Relaxed structures: Fm-3m K2Se(110) on Cc Ga2Se3(010)

2 cells of K2Se(110) on 2 of Ga2Se3(010), with [001] along [101]; the film is strained by +1.8% and +0.3% in the plane and −0.7% along its normal. The learned potential PET-MAD placed the film on the substrate, for up to three pairs of terminations. DFT then relaxed up to 6 Å on each side of the interface, with the rest of the substrate held and the rest of the film rigid, and the same atoms of each slab alone.

The interface (32 Ga, 28 K and 62 Se atoms), relaxed in r2SCAN+rVV10:
122
Lattice="4.5158 6.3271 0 -8.7997 6.3271 0 0 0 53.76" pbc="T T F"
Se -4.457 5.337 6.751
Se 2.2 5.337 6.751
Se 0.116 2.292 6.904
Se -2.026 8.619 6.904
Ga -2.509 6.401 7.359
Ga 4.149 6.401 7.359
Se -5.508 8.562 8.736
Se 1.149 8.563 8.736
Ga -1.055 2.98 8.84
Ga -5.377 6.078 8.82
Ga 1.281 6.078 8.82
Ga -3.197 9.307 8.84
Se -1.085 5.409 9.025
Se -3.227 11.736 9.025
Ga -4.388 3.164 10.763
Se -4.313 5.493 10.835
Se 2.345 5.493 10.835
Ga -6.529 9.491 10.763
Se 0.042 2.112 10.853
Se -2.1 8.439 10.853
Se -7.608 5.497 12.717
Se -0.95 5.497 12.717
Se -5.435 8.437 12.697
Se 1.223 8.437 12.697
Ga -1.078 3.166 12.761
Ga -3.22 9.493 12.761
Se -4.448 5.426 14.579
Se 2.21 5.426 14.579
Ga -2.104 6.135 14.654
Ga -6.504 9.298 14.726
Ga 0.154 9.298 14.726
Ga -4.246 12.462 14.654
Se -0.048 2.263 14.801
Se -2.19 8.59 14.801
Ga -5.478 6.329 16.619
Ga 1.18 6.329 16.619
Se -3.208 2.333 16.663
Se -1.035 5.274 16.683
Se -5.35 8.66 16.663
Se -3.177 11.601 16.683
Se 0.121 2.333 18.549
Se -4.364 5.274 18.529
Se 2.294 5.274 18.529
Se -2.021 8.66 18.549
Ga -2.149 6.329 18.593
Ga 4.509 6.329 18.593
Se -5.519 8.59 20.411
Se 1.139 8.59 20.411
Ga -1.033 2.971 20.486
Ga -3.175 9.298 20.486
Se -1.119 5.426 20.633
Ga -5.433 6.135 20.558
Ga 1.225 6.135 20.558
Se -3.261 11.754 20.633
Se 0.036 2.11 22.515
Ga 2.251 3.166 22.451
Se -4.279 5.497 22.495
Se 2.379 5.497 22.495
Se -2.106 8.437 22.515
Ga 0.109 9.493 22.451
Se -7.612 5.498 24.3
Ga -1.082 3.213 24.393
Se -1.028 5.529 24.433
Se -5.442 8.462 24.415
Se 1.227 8.454 24.357
Ga -3.238 9.51 24.392
Ga -4.281 12.383 26.239
Ga 0.137 9.468 26.28
Se 0.003 2.223 26.354
Se -2.134 8.568 26.373
Se 2.149 5.456 26.488
Se -4.436 5.557 26.499
Ga -2.004 6.047 26.507
Ga -6.467 9.344 26.471
Se -3.237 2.528 28.224
Se -3.456 11.635 28.298
Se -5.491 8.48 28.496
Se -0.955 5.521 28.619
Ga -5.752 6.054 28.626
Ga 1.253 6.519 28.651
K 0.153 2.034 29.513
K -1.842 8.584 29.523
Se -5.58 5.159 30.81
Se 2.176 6.738 30.828
K -2.654 4.19 31.023
K -4.886 10.49 30.999
K -0.539 2.588 33.714
K 1.399 5.796 33.733
K -5.044 6.102 33.743
K -2.654 8.951 33.724
Se -6.053 9.143 33.736
Se -1.792 5.769 33.752
K -2.839 4.28 36.371
K -7.239 7.443 36.371
K -0.581 7.443 36.371
Se 2.747 7.443 36.371
K -4.981 10.607 36.371
Se -1.652 10.607 36.371
K -0.639 2.698 39.051
K -5.039 5.861 39.051
Se -1.71 5.861 39.051
K 1.618 5.861 39.051
Se -6.11 9.025 39.051
K -2.781 9.025 39.051
K -2.839 4.28 41.731
K -7.239 7.443 41.731
K -0.581 7.443 41.731
Se 2.747 7.443 41.731
K -4.981 10.607 41.731
Se -1.652 10.607 41.731
K -0.63 2.715 44.357
K 1.61 5.844 44.352
K -5.03 5.879 44.357
K -2.79 9.007 44.352
Se -1.714 5.863 44.486
Se -6.114 9.027 44.486
Se 2.749 7.439 46.898
Se -1.651 10.602 46.898
K -2.928 4.142 47.045
K -7.328 7.305 47.045
K -0.492 7.573 47.048
K -4.892 10.737 47.048

The strained slab of Fm-3m K2Se(110) alone (28 K and 14 Se atoms), relaxed in r2SCAN+rVV10:
42
Lattice="4.5158 6.3271 0 -8.7997 6.3271 0 0 0 30.24" pbc="T T F"
K -2.937 4.155 7.123
K -7.331 7.316 7.129
K -0.502 7.589 7.133
K -4.897 10.749 7.125
Se 2.741 7.451 7.275
Se -1.659 10.616 7.277
Se -1.724 5.879 9.69
Se -6.123 9.038 9.687
K -0.64 2.728 9.814
K -5.037 5.894 9.817
K 1.602 5.851 9.817
K -2.802 9.015 9.819
K -2.851 4.289 12.44
K -7.251 7.452 12.44
K -0.593 7.452 12.44
Se 2.736 7.452 12.44
K -4.993 10.616 12.44
Se -1.664 10.616 12.44
K -0.651 2.707 15.12
K -5.051 5.871 15.12
Se -1.722 5.871 15.12
K 1.607 5.871 15.12
Se -6.122 9.034 15.12
K -2.793 9.034 15.12
K -2.851 4.289 17.8
K -7.251 7.452 17.8
K -0.593 7.452 17.8
Se 2.736 7.452 17.8
K -4.993 10.616 17.8
Se -1.664 10.616 17.8
K -0.642 2.724 20.426
K -5.042 5.888 20.426
K 1.599 5.853 20.422
K -2.801 9.016 20.422
Se -1.725 5.872 20.555
Se -6.125 9.036 20.555
Se 2.738 7.448 22.967
Se -1.662 10.611 22.967
K -2.939 4.151 23.114
K -7.339 7.315 23.114
K -0.503 7.582 23.117
K -4.903 10.746 23.117
